Relaxed structures from a DFT study of S on Si's site at the coherent twin boundary on (111) in SiC (F-43m)

They can include metastable forms and reference structures, such as a clean host or a free molecule. Learned potentials proposed many of the starting structures, and made any amorphous part.

A guest at one site (C168SSi167), relaxed in r2SCAN:
336
Lattice="9.2414 -5.3355 0 0 10.671 0 0 0 35.2273" pbc="T T T"
Si 7.727 -2.646 -0.003
Si 7.657 2.645 0.01
Si 6.119 5.308 0.01
Si 1.572 8.014 -0.003
S 8.812 5.087 0.168
C 7.698 -2.676 1.876
C 3.08 -0.001 1.87
C 6.156 -0.011 1.88
C 9.237 -0.004 1.879
C 7.686 2.646 1.891
C 1.54 2.667 1.87
C 4.612 2.662 1.878
C 3.069 5.336 1.88
C 6.134 5.332 1.891
C 9.206 5.314 1.912
C 1.532 8.004 1.876
C 4.615 8.001 1.879
Si 1.564 -0.896 2.495
Si 4.614 -0.893 2.501
Si 7.696 -0.89 2.507
Si 0.007 1.802 2.495
Si 3.071 1.772 2.502
Si 6.144 1.763 2.513
Si 9.231 1.769 2.51
Si 1.534 4.441 2.501
Si 4.599 4.439 2.513
Si 7.648 4.415 2.518
Si 3.077 7.109 2.507
Si 6.148 7.109 2.51
C 9.23 -3.574 4.381
C 4.609 -0.895 4.392
C 7.692 -0.897 4.393
C 3.07 1.772 4.393
C 6.147 1.769 4.399
C 9.233 1.772 4.394
C 1.53 4.438 4.392
C 4.606 4.438 4.399
C 7.679 4.433 4.403
C 3.07 7.109 4.393
C 6.151 7.109 4.394
C 1.521 9.779 4.381
Si 6.15 -1.784 5.021
Si 9.231 -1.787 5.017
Si 1.531 0.884 5.016
Si 4.608 0.882 5.023
Si 7.691 0.883 5.021
Si 3.068 3.549 5.023
Si 6.142 3.546 5.03
Si 9.226 3.549 5.019
Si 1.531 6.217 5.021
Si 4.61 6.218 5.021
Si 7.687 6.214 5.019
Si 3.069 8.887 5.017
C 6.152 -1.784 6.907
C 9.232 -1.787 6.904
C 1.53 0.883 6.904
C 4.61 0.883 6.91
C 7.692 0.883 6.908
C 6.149 3.549 6.914
C 3.07 3.55 6.91
C 9.232 3.551 6.906
C 1.532 6.218 6.907
C 4.611 6.22 6.908
C 7.692 6.219 6.906
C 3.069 8.888 6.904
Si 7.692 -2.674 7.539
Si 3.071 -0.005 7.54
Si 6.152 -0.005 7.541
Si 9.233 -0.007 7.539
Si 1.531 2.661 7.54
Si 4.61 2.661 7.544
Si 7.692 2.662 7.541
Si 3.072 5.329 7.541
Si 6.152 5.33 7.541
Si 9.232 5.33 7.539
Si 1.531 7.997 7.539
Si 4.611 7.999 7.539
C 7.694 -2.672 9.432
C 3.073 -0.005 9.432
C 6.154 -0.004 9.433
C 9.235 -0.006 9.431
C 1.533 2.663 9.432
C 4.613 2.663 9.435
C 7.695 2.663 9.433
C 3.074 5.331 9.433
C 6.154 5.331 9.433
C 9.235 5.331 9.432
C 1.533 7.999 9.432
C 4.613 7.999 9.431
Si 6.154 -1.783 10.059
Si 9.235 -1.783 10.059
Si 1.533 0.885 10.059
Si 4.614 0.885 10.06
Si 7.695 0.885 10.059
Si 3.073 3.552 10.06
Si 6.154 3.553 10.059
Si 9.235 3.553 10.059
Si 1.534 6.22 10.059
Si 4.614 6.221 10.059
Si 7.695 6.221 10.059
Si 3.074 8.888 10.059
C 6.157 -1.782 11.945
C 9.237 -1.782 11.946
C 1.536 0.886 11.946
C 4.616 0.886 11.946
C 7.697 0.886 11.946
C 3.076 3.554 11.946
C 6.157 3.554 11.946
C 9.237 3.554 11.946
C 1.536 6.222 11.945
C 4.616 6.222 11.946
C 7.697 6.222 11.946
C 3.076 8.889 11.946
Si 9.237 -3.56 12.574
Si 4.617 -0.892 12.574
Si 7.697 -0.892 12.574
Si 3.076 1.776 12.575
Si 6.157 1.776 12.574
Si 9.238 1.776 12.574
Si 1.536 4.443 12.574
Si 4.617 4.443 12.574
Si 7.697 4.443 12.574
Si 3.076 7.111 12.574
Si 6.157 7.111 12.574
Si 1.536 9.779 12.574
C 9.24 -3.559 14.461
C 4.619 -0.891 14.461
C 7.699 -0.891 14.461
C 3.079 1.777 14.462
C 6.159 1.777 14.461
C 9.24 1.777 14.461
C 1.538 4.445 14.461
C 4.619 4.445 14.461
C 7.699 4.445 14.461
C 3.079 7.112 14.461
C 6.159 7.112 14.461
C 1.539 9.78 14.461
Si 7.7 -2.669 15.09
Si 3.079 -0.001 15.09
Si 6.16 -0.001 15.09
Si 9.24 -0.001 15.09
Si 1.539 2.666 15.09
Si 4.619 2.666 15.09
Si 7.7 2.666 15.09
Si 3.079 5.334 15.09
Si 6.16 5.334 15.09
Si 9.24 5.334 15.09
Si 1.539 8.002 15.09
Si 4.619 8.002 15.09
C 4.622 -2.668 16.977
C 7.702 -2.668 16.977
C 0.001 0 16.977
C 3.081 0 16.977
C 6.162 0 16.977
C 1.541 2.668 16.977
C 4.622 2.668 16.977
C 7.702 2.668 16.977
C 0.001 5.335 16.977
C 3.081 5.335 16.977
C 6.162 5.335 16.977
C 1.541 8.003 16.977
Si 7.702 -4.446 17.605
Si 3.082 -1.778 17.605
Si 6.162 -1.778 17.605
Si 1.541 0.889 17.605
Si 4.622 0.889 17.605
Si 7.702 0.889 17.605
Si 0.001 3.557 17.605
Si 3.082 3.557 17.605
Si 6.162 3.557 17.605
Si 1.541 6.225 17.605
Si 4.622 6.225 17.605
Si 0.001 8.893 17.605
C 7.705 -4.445 19.492
C 3.084 -1.777 19.492
C 6.164 -1.777 19.492
C 1.544 0.891 19.492
C 4.624 0.891 19.492
C 7.705 0.891 19.492
C 0.003 3.558 19.492
C 3.084 3.558 19.492
C 6.164 3.558 19.492
C 1.544 6.226 19.492
C 4.624 6.226 19.492
C 0.003 8.894 19.492
Si 6.165 -3.555 20.12
Si 1.544 -0.888 20.12
Si 4.625 -0.888 20.12
Si 7.705 -0.888 20.12
Si 0.004 1.78 20.12
Si 3.084 1.78 20.121
Si 6.165 1.78 20.12
Si 1.544 4.448 20.12
Si 4.624 4.448 20.12
Si 7.705 4.448 20.12
Si 0.004 7.116 20.12
Si 3.084 7.116 20.12
C 6.167 -3.554 22.008
C 1.546 -0.886 22.008
C 4.627 -0.886 22.008
C 7.707 -0.886 22.008
C 0.006 1.781 22.008
C 3.086 1.781 22.008
C 6.167 1.781 22.008
C 1.546 4.449 22.008
C 4.627 4.449 22.008
C 7.707 4.449 22.008
C 0.006 7.117 22.008
C 3.086 7.117 22.008
Si 4.627 -2.665 22.636
Si 7.708 -2.665 22.636
Si 0.006 0.003 22.636
Si 3.087 0.003 22.636
Si 6.167 0.003 22.636
Si 1.546 2.671 22.636
Si 4.627 2.671 22.635
Si 7.708 2.671 22.635
Si 0.006 5.339 22.636
Si 3.087 5.339 22.636
Si 6.167 5.339 22.635
Si 1.547 8.006 22.636
C 4.629 -2.664 24.522
C 7.71 -2.663 24.522
C 0.008 0.004 24.522
C 3.089 0.004 24.522
C 6.17 0.004 24.522
C 1.548 2.672 24.522
C 4.629 2.672 24.521
C 7.71 2.672 24.522
C 0.008 5.34 24.522
C 3.089 5.34 24.522
C 6.169 5.34 24.522
C 1.549 8.008 24.522
Si 7.71 -4.441 25.155
Si 3.09 -1.774 25.156
Si 6.17 -1.774 25.156
Si 1.549 0.894 25.155
Si 4.63 0.894 25.154
Si 7.71 0.894 25.155
Si 0.009 3.562 25.156
Si 3.089 3.562 25.154
Si 6.171 3.562 25.153
Si 1.549 6.229 25.156
Si 4.63 6.229 25.155
Si 0.009 8.897 25.155
C 7.713 -4.44 27.047
C 3.092 -1.774 27.049
C 6.172 -1.773 27.048
C 1.552 0.895 27.047
C 4.632 0.895 27.046
C 7.712 0.895 27.048
C 0.01 3.564 27.049
C 3.092 3.563 27.046
C 6.174 3.564 27.045
C 1.551 6.231 27.048
C 4.632 6.23 27.048
C 0.012 8.898 27.047
Si 4.633 -2.663 27.676
Si 7.713 -2.662 27.675
Si 0.012 0.006 27.673
Si 3.093 0.006 27.673
Si 6.171 0.006 27.674
Si 1.552 2.675 27.673
Si 4.634 2.675 27.67
Si 7.713 2.674 27.673
Si 0.011 5.343 27.676
Si 3.091 5.341 27.674
Si 6.173 5.342 27.673
Si 1.552 8.009 27.676
C 4.635 -2.663 29.565
C 7.715 -2.662 29.563
C 0.014 0.007 29.56
C 3.095 0.007 29.558
C 6.173 0.006 29.56
C 1.555 2.676 29.558
C 4.638 2.677 29.552
C 7.714 2.676 29.561
C 0.012 5.345 29.565
C 3.092 5.342 29.56
C 6.175 5.342 29.561
C 1.553 8.012 29.563
Si 6.176 -3.553 30.192
Si 1.556 -0.877 30.189
Si 4.633 -0.882 30.191
Si 7.713 -0.882 30.191
Si 0.019 1.786 30.189
Si 3.099 1.789 30.184
Si 6.173 1.785 30.186
Si 1.553 4.453 30.191
Si 4.633 4.453 30.186
Si 7.715 4.454 30.185
Si 0.012 7.125 30.192
Si 3.093 7.12 30.191
C 6.178 -3.557 32.09
C 1.556 -0.875 32.076
C 4.633 -0.885 32.078
C 7.713 -0.883 32.077
C 0.021 1.784 32.076
C 3.103 1.791 32.055
C 6.175 1.784 32.073
C 1.551 4.455 32.078
C 4.633 4.455 32.073
C 7.713 4.453 32.08
C 0.009 7.128 32.09
C 3.092 7.12 32.077
Si 7.734 -4.44 32.681
Si 3.09 -1.77 32.706
Si 6.174 -1.774 32.705
Si 1.569 0.905 32.732
Si 4.63 0.898 32.704
Si 7.707 0.894 32.708
Si 0.012 3.56 32.706
Si 3.093 3.56 32.704
Si 6.163 3.557 32.702
Si 1.551 6.233 32.705
Si 4.628 6.227 32.708
Si 0.022 8.918 32.681
C 3.09 -1.769 34.592
C 6.172 -1.796 34.592
C 1.635 0.944 34.552
C 4.646 0.881 34.591
C 7.702 0.877 34.595
C 6.146 3.548 34.585
C 9.214 3.523 34.598
C 0.013 3.559 34.592
C 3.087 3.582 34.591
C 1.531 6.242 34.592
C 4.611 6.231 34.595
C 7.658 6.217 34.598
Si 4.623 -2.667 35.22
Si 3.068 0.026 35.197
Si 6.165 -0.01 35.218
Si 1.557 2.643 35.197
Si 4.608 2.66 35.211
Si 0.002 5.336 35.22
Si 3.074 5.343 35.218

A guest at one site (C168SSi167), relaxed in r2SCAN:
336
Lattice="9.2414 -5.3355 0 0 10.671 0 0 0 35.2273" pbc="T T T"
Si 4.628 -2.671 0.002
Si 7.713 -2.653 0.024
Si 3.088 -0.017 0.024
Si 6.161 0 -0.003
Si 1.529 2.683 0.024
Si 4.615 2.664 0.002
Si 7.683 2.67 0.024
Si 0.001 5.343 0.002
Si 3.081 5.336 -0.003
Si 6.154 5.318 0.024
Si 1.559 8.006 0.024
C 4.624 -2.669 1.884
C 7.707 -2.67 1.892
C 3.076 -0.004 1.892
C 6.162 0 1.882
C 1.535 2.666 1.892
C 4.619 2.667 1.884
C 7.701 2.674 1.892
C 0.001 5.338 1.884
C 3.081 5.336 1.882
C 6.166 5.332 1.892
C 1.542 8.009 1.892
C 0.001 0 1.996
Si 6.167 -3.56 2.517
Si 1.511 -0.872 2.527
Si 4.619 -0.891 2.519
Si 7.705 -0.89 2.519
Si 0.001 1.744 2.527
Si 3.076 1.776 2.517
Si 6.161 1.782 2.519
Si 1.538 4.445 2.519
Si 4.624 4.445 2.519
Si 7.732 4.464 2.527
Si 0.001 7.12 2.517
Si 3.081 7.117 2.519
C 6.164 -3.558 4.402
C 1.554 -0.897 4.422
C 4.624 -0.891 4.403
C 7.702 -0.886 4.403
C 0.001 1.793 4.422
C 3.079 1.777 4.402
C 6.159 1.778 4.403
C 1.54 4.449 4.403
C 4.619 4.445 4.403
C 7.689 4.439 4.422
C 0.001 7.117 4.402
C 3.084 7.113 4.403
Si 7.706 -4.449 5.034
Si 3.083 -1.779 5.038
Si 6.164 -1.779 5.03
Si 1.536 0.887 5.034
Si 4.62 0.888 5.03
Si 7.702 0.892 5.03
Si 0.001 3.559 5.038
Si 3.079 3.556 5.03
Si 6.16 3.556 5.038
Si 1.541 6.227 5.03
Si 4.623 6.224 5.03
Si 0.001 8.898 5.034
C 7.701 -4.446 6.922
C 3.086 -1.781 6.924
C 6.163 -1.779 6.917
C 1.542 0.89 6.922
C 4.62 0.888 6.917
C 7.702 0.891 6.917
C 0.001 3.563 6.924
C 3.08 3.557 6.917
C 6.156 3.554 6.924
C 1.541 6.226 6.917
C 4.623 6.224 6.917
C 0.001 8.892 6.922
Si 6.162 0 7.548
Si 3.081 5.336 7.548
Si 4.624 -2.669 7.551
Si 7.703 -2.667 7.55
Si 0.001 0 7.55
Si 3.081 -0.001 7.55
Si 1.54 2.669 7.55
Si 4.619 2.666 7.551
Si 7.701 2.669 7.55
Si 0.001 5.339 7.551
Si 6.162 5.334 7.55
Si 1.542 8.004 7.55
C 4.623 -2.669 9.443
C 7.702 -2.667 9.442
C 0.001 0 9.443
C 3.082 -0.001 9.442
C 6.162 0 9.441
C 1.541 2.668 9.442
C 4.62 2.667 9.443
C 7.701 2.668 9.442
C 0.001 5.338 9.443
C 3.081 5.336 9.441
C 6.161 5.335 9.442
C 1.542 8.003 9.442
Si 7.702 -4.446 10.066
Si 3.082 -1.779 10.066
Si 6.162 -1.779 10.066
Si 1.541 0.889 10.066
Si 4.621 0.889 10.066
Si 7.702 0.89 10.066
Si 0.001 3.558 10.066
Si 3.081 3.557 10.066
Si 6.161 3.556 10.066
Si 1.541 6.225 10.066
Si 4.622 6.224 10.066
Si 0.001 8.892 10.066
C 7.702 -4.446 11.953
C 3.082 -1.779 11.953
C 6.162 -1.778 11.953
C 1.541 0.889 11.953
C 4.622 0.889 11.953
C 7.702 0.889 11.953
C 0.001 3.557 11.953
C 3.081 3.557 11.953
C 6.162 3.557 11.953
C 1.541 6.225 11.953
C 4.621 6.224 11.953
C 0.001 8.892 11.953
Si 6.162 -3.557 12.579
Si 1.541 -0.889 12.578
Si 4.622 -0.889 12.579
Si 7.702 -0.889 12.579
Si 0.001 1.779 12.578
Si 3.081 1.778 12.579
Si 6.162 1.778 12.579
Si 1.541 4.446 12.579
Si 4.622 4.446 12.579
Si 7.702 4.446 12.578
Si 0.001 7.114 12.579
Si 3.081 7.114 12.579
C 6.162 -3.557 14.466
C 1.541 -0.889 14.466
C 4.622 -0.89 14.466
C 7.702 -0.889 14.466
C 0.001 1.778 14.466
C 3.081 1.778 14.466
C 6.162 1.778 14.466
C 1.541 4.446 14.466
C 4.622 4.446 14.466
C 7.702 4.446 14.466
C 0.001 7.114 14.466
C 3.081 7.114 14.466
Si 4.622 -2.668 15.092
Si 7.702 -2.668 15.091
Si 0.001 0 15.091
Si 3.081 0 15.091
Si 6.162 0 15.092
Si 1.541 2.668 15.091
Si 4.622 2.668 15.092
Si 7.702 2.668 15.091
Si 0.001 5.335 15.092
Si 3.081 5.335 15.092
Si 6.162 5.335 15.091
Si 1.541 8.003 15.091
C 4.622 -2.668 16.979
C 7.702 -2.668 16.979
C 0.001 0 16.979
C 3.081 0 16.979
C 6.162 0 16.979
C 1.541 2.667 16.979
C 4.622 2.667 16.979
C 7.702 2.667 16.979
C 0.001 5.335 16.979
C 3.081 5.335 16.979
C 6.162 5.335 16.979
C 1.541 8.003 16.979
Si 7.702 -4.447 17.604
Si 3.081 -1.779 17.604
Si 6.162 -1.779 17.604
Si 1.541 0.889 17.604
Si 4.622 0.889 17.604
Si 7.702 0.889 17.604
Si 0.001 3.557 17.604
Si 3.081 3.557 17.604
Si 6.162 3.557 17.604
Si 1.541 6.224 17.604
Si 4.622 6.224 17.604
Si 0.001 8.892 17.604
C 7.702 -4.447 19.492
C 3.081 -1.779 19.491
C 6.162 -1.779 19.491
C 1.541 0.889 19.492
C 4.622 0.889 19.491
C 7.702 0.889 19.491
C 0.001 3.557 19.491
C 3.081 3.557 19.491
C 6.162 3.557 19.491
C 1.541 6.224 19.491
C 4.622 6.224 19.491
C 0.001 8.892 19.492
Si 6.162 -3.557 20.117
Si 1.541 -0.89 20.117
Si 4.622 -0.89 20.117
Si 7.702 -0.89 20.117
Si 0.001 1.778 20.117
Si 3.081 1.778 20.117
Si 6.162 1.778 20.117
Si 1.541 4.446 20.117
Si 4.622 4.446 20.117
Si 7.702 4.446 20.117
Si 0.001 7.114 20.117
Si 3.081 7.114 20.117
C 6.162 -3.557 22.004
C 1.541 -0.89 22.005
C 4.621 -0.89 22.004
C 7.702 -0.89 22.004
C 0.001 1.778 22.005
C 3.081 1.778 22.004
C 6.162 1.778 22.004
C 1.541 4.446 22.004
C 4.621 4.446 22.004
C 7.702 4.446 22.005
C 0.001 7.114 22.004
C 3.081 7.114 22.004
Si 4.621 -2.668 22.629
Si 7.702 -2.668 22.63
Si 0.001 0 22.63
Si 3.081 0 22.63
Si 6.162 0 22.629
Si 1.541 2.667 22.63
Si 4.621 2.667 22.629
Si 7.702 2.667 22.63
Si 0.001 5.335 22.629
Si 3.081 5.335 22.629
Si 6.162 5.335 22.63
Si 1.541 8.003 22.63
C 4.621 -2.668 24.516
C 7.701 -2.668 24.516
C 0.001 0 24.516
C 3.081 0 24.516
C 6.162 0 24.516
C 1.541 2.668 24.516
C 4.622 2.667 24.516
C 7.702 2.667 24.516
C 0.001 5.335 24.516
C 3.081 5.335 24.516
C 6.161 5.335 24.516
C 1.541 8.003 24.516
Si 7.702 -4.447 25.146
Si 3.081 -1.779 25.146
Si 6.161 -1.778 25.147
Si 1.541 0.889 25.146
Si 4.622 0.889 25.147
Si 7.702 0.888 25.147
Si 0.001 3.556 25.146
Si 3.082 3.557 25.147
Si 6.162 3.557 25.146
Si 1.541 6.224 25.147
Si 4.621 6.225 25.147
Si 0.001 8.892 25.146
C 7.701 -4.446 27.039
C 3.08 -1.778 27.038
C 6.16 -1.778 27.039
C 1.541 0.889 27.039
C 4.623 0.89 27.039
C 7.702 0.887 27.039
C 0.001 3.556 27.038
C 3.082 3.557 27.039
C 6.162 3.557 27.038
C 1.541 6.223 27.039
C 4.62 6.225 27.039
C 0.001 8.892 27.039
Si 4.619 -2.667 27.663
Si 7.7 -2.667 27.661
Si 0.001 0 27.661
Si 3.083 0 27.661
Si 6.162 0 27.665
Si 1.542 2.668 27.661
Si 4.623 2.669 27.663
Si 7.702 2.666 27.661
Si 0.001 5.333 27.663
Si 3.081 5.335 27.665
Si 6.16 5.336 27.661
Si 1.541 8.001 27.661
C 4.618 -2.666 29.549
C 7.699 -2.666 29.547
C 0.001 0 29.549
C 3.084 0.001 29.547
C 1.544 2.669 29.547
C 4.625 2.67 29.549
C 7.702 2.664 29.547
C 0.001 5.331 29.549
C 6.158 5.337 29.547
C 1.541 8 29.547
C 6.161 0 29.555
C 3.081 5.335 29.555
Si 6.157 -3.555 30.171
Si 1.546 -0.893 30.166
Si 4.621 -0.889 30.181
Si 7.702 -0.89 30.181
Si 0.001 1.785 30.166
Si 3.086 1.781 30.171
Si 6.162 1.778 30.181
Si 1.541 4.446 30.181
Si 4.621 4.446 30.181
Si 7.696 4.443 30.166
Si 0.001 7.108 30.171
Si 3.081 7.114 30.181
C 6.157 -3.555 32.056
C 1.552 -0.896 32.051
C 4.623 -0.89 32.073
C 7.702 -0.887 32.073
C 0 1.792 32.051
C 3.085 1.781 32.056
C 6.16 1.777 32.073
C 1.541 4.448 32.073
C 4.619 4.445 32.073
C 7.69 4.439 32.051
C 0.001 7.109 32.056
C 3.083 7.113 32.073
Si 7.707 -4.449 32.647
Si 1.536 0.886 32.647
Si 0.001 8.898 32.647
Si 3.085 -1.781 32.694
Si 6.165 -1.781 32.697
Si 4.618 0.887 32.697
Si 7.702 0.893 32.697
Si 0 3.561 32.694
Si 3.078 3.555 32.697
Si 6.158 3.555 32.694
Si 1.541 6.229 32.697
Si 4.625 6.223 32.697
C 7.684 -4.436 34.547
C 1.559 0.899 34.547
C 0.001 8.872 34.546
C 3.08 -1.778 34.591
C 6.17 -1.789 34.588
C 4.608 0.887 34.588
C 7.707 0.902 34.588
C 3.072 3.546 34.588
C 0.001 3.556 34.591
C 6.162 3.557 34.591
C 1.536 6.238 34.588
C 4.635 6.223 34.588
S 0 0 34.695
